Relaxed structures: Fm-3m VH2(111) on P63/mmc Li3As(10-10)

9 cells of VH2(111) on 2 of Li3As(10-10), with [1-10] along [1-210]; the film is strained by +0.9% and −2.0% in the plane and +0.3% along its normal. The learned potential PET-MAD placed the film on the substrate, for up to three pairs of terminations. DFT then relaxed up to 6 Å on each side of the interface, with the rest of the substrate held and the rest of the film rigid, and the same atoms of each slab alone.

The interface (24 As, 72 H, 72 Li and 36 V atoms), relaxed in r2SCAN+rVV10:
204
Lattice="-8.6899 0 0 -4.3449 -7.748 0 0 0 46.08" pbc="T T F"
Li -8.683 -1.937 7.081
Li -4.338 -1.937 7.081
As -6.512 -1.942 8.328
As -2.167 -1.942 8.328
Li -10.86 -7.172 8.388
Li -6.515 -7.172 8.388
Li -10.865 -4.458 8.388
Li -6.52 -4.458 8.388
As -8.688 -5.814 9.404
As -4.343 -5.814 9.404
Li -8.693 -3.217 9.545
Li -4.348 -3.217 9.545
Li -8.687 -0.662 9.549
Li -4.342 -0.662 9.549
Li -10.862 -5.818 10.751
Li -6.517 -5.818 10.751
Li -6.516 -1.942 10.802
Li -2.171 -1.942 10.802
Li -8.692 -7.094 12.012
Li -4.347 -7.094 12.012
Li -8.691 -4.529 12.01
Li -4.346 -4.529 12.01
As -8.688 -1.937 12.037
As -4.343 -1.937 12.037
As -10.862 -5.811 13.255
As -6.517 -5.811 13.255
Li -6.517 -3.221 13.255
Li -2.172 -3.221 13.255
Li -6.517 -0.653 13.255
Li -2.172 -0.653 13.255
Li -8.69 -5.811 14.509
Li -4.345 -5.811 14.509
Li -8.69 -1.937 14.509
Li -4.345 -1.937 14.509
Li -10.862 -7.095 15.763
Li -6.517 -7.095 15.763
Li -10.862 -4.527 15.763
Li -6.517 -4.527 15.763
As -6.517 -1.937 15.763
As -2.172 -1.937 15.763
As -8.69 -5.811 17.017
As -4.345 -5.811 17.017
Li -8.69 -3.221 17.017
Li -4.345 -3.221 17.017
Li -8.69 -0.653 17.017
Li -4.345 -0.653 17.017
Li -10.862 -5.811 18.272
Li -6.517 -5.811 18.272
Li -6.517 -1.937 18.272
Li -2.172 -1.937 18.272
Li -8.69 -7.095 19.526
Li -4.345 -7.095 19.526
Li -8.69 -4.527 19.526
Li -4.345 -4.527 19.526
As -8.69 -1.937 19.526
As -4.345 -1.937 19.526
As -10.862 -5.811 20.78
As -6.517 -5.811 20.78
Li -6.517 -3.221 20.78
Li -2.172 -3.221 20.78
Li -6.517 -0.653 20.78
Li -2.172 -0.653 20.78
Li -8.69 -5.811 22.035
Li -4.345 -5.811 22.035
Li -8.69 -1.937 22.035
Li -4.345 -1.937 22.035
Li -10.862 -7.095 23.289
Li -6.517 -7.095 23.289
Li -10.862 -4.527 23.289
Li -6.517 -4.527 23.289
As -6.517 -1.937 23.289
As -2.172 -1.937 23.289
Li -4.319 -3.179 24.391
As -4.321 -5.763 24.46
Li -8.711 -3.144 24.471
Li -4.348 -0.687 24.5
As -8.7 -5.856 24.564
Li -8.647 -0.601 24.679
Li -6.351 -6.502 25.744
Li -2.187 -2.029 25.822
Li -6.5 -1.793 25.913
Li -10.964 -5.734 25.98
Li -4.944 -4.457 26.524
Li -8.169 -4.436 26.628
Li -8.635 -7.092 26.906
As -8.718 -1.966 27.024
As -4.31 -1.997 27.147
Li -4.302 -7.334 28.101
As -6.454 -5.791 28.11
Li -1.828 -3.176 28.34
Li -2.431 -0.601 28.485
Li -6.86 -3.043 28.55
As -10.945 -5.821 28.749
Li -4.274 -4.259 28.839
Li -5.714 -0.561 28.82
Li -8.574 -5.368 29.093
H -2.314 -2.356 30.234
H -8.193 -7.499 30.261
H -5.154 -7.523 30.27
H -5.31 -2.354 30.359
H -8.082 -2.344 30.379
H -11.016 -7.683 30.488
H -3.91 -4.838 30.55
H -9.462 -4.839 30.587
H -6.736 -4.76 30.552
V -6.666 -6.565 30.956
V -9.61 -6.64 31.147
V -3.726 -6.625 31.099
V -2.337 -4.062 31.084
V -3.782 -1.479 31.122
V -0.881 -1.459 31.129
V -5.275 -3.987 31.328
V -8.138 -3.944 31.345
V -6.684 -1.536 31.276
H -2.335 -0.533 31.647
H -5.228 -5.753 31.692
H -11.019 -5.731 31.733
H -8.117 -5.739 31.726
H -9.645 -3.119 31.744
H -3.75 -3.145 31.734
H -8.134 -0.582 31.738
H -5.216 -0.604 31.754
H -6.689 -3.147 31.864
H -6.681 -6.632 32.838
H -9.58 -6.639 32.932
H -3.787 -6.634 32.898
H -2.342 -4.045 32.901
H -3.78 -1.455 32.895
H -0.899 -1.448 32.898
H -5.233 -4.05 33.046
H -6.684 -1.45 33.02
H -8.14 -4.057 33.062
V -11.031 -5.755 33.529
V -8.123 -5.781 33.541
V -5.238 -5.777 33.53
V -3.773 -3.15 33.548
V -2.339 -0.579 33.503
V -6.684 -3.16 33.615
V -9.595 -3.147 33.551
V -8.15 -0.572 33.557
V -5.215 -0.583 33.561
H -11.027 -7.459 34.161
H -8.113 -7.473 34.156
H -5.252 -7.468 34.151
H -9.58 -4.882 34.156
H -6.679 -4.899 34.166
H -3.788 -4.88 34.154
H -8.15 -2.276 34.174
H -5.215 -2.283 34.176
H -2.339 -2.265 34.153
H -11.042 -5.773 35.37
H -8.145 -5.773 35.37
H -5.249 -5.773 35.37
H -9.594 -3.19 35.37
H -6.697 -3.19 35.37
H -3.8 -3.19 35.37
H -8.145 -0.608 35.37
H -5.249 -0.608 35.37
H -2.352 -0.608 35.37
V -11.042 -7.479 35.971
V -8.146 -7.479 35.971
V -5.249 -7.479 35.971
V -9.594 -4.896 35.971
V -6.697 -4.896 35.971
V -3.8 -4.896 35.971
V -8.146 -2.313 35.971
V -5.249 -2.313 35.971
V -2.352 -2.313 35.971
H -9.593 -6.602 36.587
H -6.696 -6.602 36.587
H -3.8 -6.602 36.587
H -8.145 -4.019 36.587
H -5.248 -4.019 36.587
H -2.351 -4.019 36.587
H -6.696 -1.437 36.587
H -3.8 -1.437 36.587
H -0.903 -1.437 36.587
H -11.041 -7.485 37.793
H -8.145 -7.485 37.793
H -5.248 -7.485 37.793
H -9.593 -4.903 37.793
H -6.696 -4.903 37.793
H -3.8 -4.903 37.793
H -8.145 -2.32 37.793
H -5.248 -2.32 37.793
H -2.351 -2.32 37.793
V -9.591 -6.603 38.328
V -6.695 -6.603 38.328
V -3.798 -6.603 38.328
V -8.143 -4.02 38.328
V -5.246 -4.02 38.328
V -2.35 -4.02 38.328
V -6.695 -1.438 38.328
V -3.798 -1.438 38.328
V -0.901 -1.438 38.328
H -11.038 -5.739 39.109
H -8.142 -5.739 39.109
H -5.245 -5.739 39.109
H -9.59 -3.156 39.109
H -6.693 -3.156 39.109
H -3.797 -3.156 39.109
H -8.142 -0.573 39.109
H -5.245 -0.573 39.109
H -2.348 -0.573 39.109

The strained slab of Fm-3m VH2(111) alone (72 H and 36 V atoms), relaxed in r2SCAN+rVV10:
108
Lattice="-8.6899 0 0 -4.3449 -7.748 0 0 0 22.4" pbc="T T F"
H -11 -7.426 6.8
H -8.103 -7.425 6.8
H -5.207 -7.425 6.8
H -9.552 -4.843 6.8
H -6.655 -4.843 6.8
H -3.758 -4.843 6.8
H -8.103 -2.26 6.8
H -5.207 -2.26 6.8
H -2.31 -2.26 6.8
V -9.551 -6.552 7.629
V -6.654 -6.552 7.629
V -3.757 -6.552 7.63
V -8.102 -3.969 7.63
V -5.205 -3.97 7.63
V -2.309 -3.969 7.629
V -6.654 -1.387 7.63
V -3.757 -1.387 7.629
V -0.861 -1.387 7.629
H -10.999 -5.669 8.168
H -8.102 -5.669 8.168
H -5.205 -5.669 8.168
H -9.55 -3.086 8.168
H -6.654 -3.086 8.168
H -3.757 -3.086 8.168
H -8.102 -0.503 8.168
H -5.205 -0.503 8.168
H -2.309 -0.503 8.168
H -9.565 -6.561 9.378
H -6.668 -6.561 9.378
H -3.772 -6.561 9.378
H -8.117 -3.978 9.378
H -5.22 -3.978 9.378
H -2.323 -3.978 9.378
H -6.668 -1.396 9.378
H -3.772 -1.396 9.378
H -0.875 -1.396 9.378
V -11.012 -5.681 9.989
V -8.115 -5.681 9.989
V -5.219 -5.681 9.989
V -9.564 -3.098 9.989
V -6.667 -3.098 9.989
V -3.77 -3.098 9.989
V -8.115 -0.515 9.989
V -5.219 -0.515 9.989
V -2.322 -0.515 9.989
H -11.01 -7.389 10.598
H -8.114 -7.389 10.598
H -5.217 -7.389 10.598
H -9.562 -4.807 10.598
H -6.665 -4.807 10.598
H -3.769 -4.807 10.598
H -8.114 -2.224 10.598
H -5.217 -2.224 10.598
H -2.32 -2.224 10.598
H -11.025 -5.705 11.805
H -8.129 -5.705 11.805
H -5.232 -5.705 11.805
H -9.577 -3.122 11.805
H -6.68 -3.122 11.805
H -3.784 -3.122 11.805
H -8.129 -0.539 11.805
H -5.232 -0.539 11.805
H -2.335 -0.539 11.805
V -11.025 -7.411 12.406
V -8.129 -7.411 12.406
V -5.232 -7.411 12.406
V -9.577 -4.828 12.406
V -6.68 -4.828 12.406
V -3.784 -4.828 12.406
V -8.129 -2.245 12.406
V -5.232 -2.245 12.406
V -2.335 -2.245 12.406
H -9.576 -6.534 13.022
H -6.679 -6.534 13.022
H -3.783 -6.534 13.022
H -8.128 -3.951 13.022
H -5.231 -3.951 13.022
H -2.334 -3.951 13.022
H -6.679 -1.369 13.022
H -3.783 -1.369 13.022
H -0.886 -1.369 13.022
H -11.024 -7.417 14.228
H -8.128 -7.417 14.228
H -5.231 -7.417 14.228
H -9.576 -4.835 14.228
H -6.679 -4.835 14.228
H -3.783 -4.835 14.228
H -8.128 -2.252 14.228
H -5.231 -2.252 14.228
H -2.334 -2.252 14.228
V -9.574 -6.535 14.763
V -6.678 -6.535 14.763
V -3.781 -6.535 14.763
V -8.126 -3.952 14.763
V -5.229 -3.952 14.763
V -2.333 -3.952 14.763
V -6.678 -1.37 14.763
V -3.781 -1.37 14.763
V -0.884 -1.37 14.763
H -11.021 -5.671 15.544
H -8.125 -5.671 15.544
H -5.228 -5.671 15.544
H -9.573 -3.088 15.544
H -6.676 -3.088 15.544
H -3.78 -3.088 15.544
H -8.125 -0.505 15.544
H -5.228 -0.505 15.544
H -2.332 -0.505 15.544
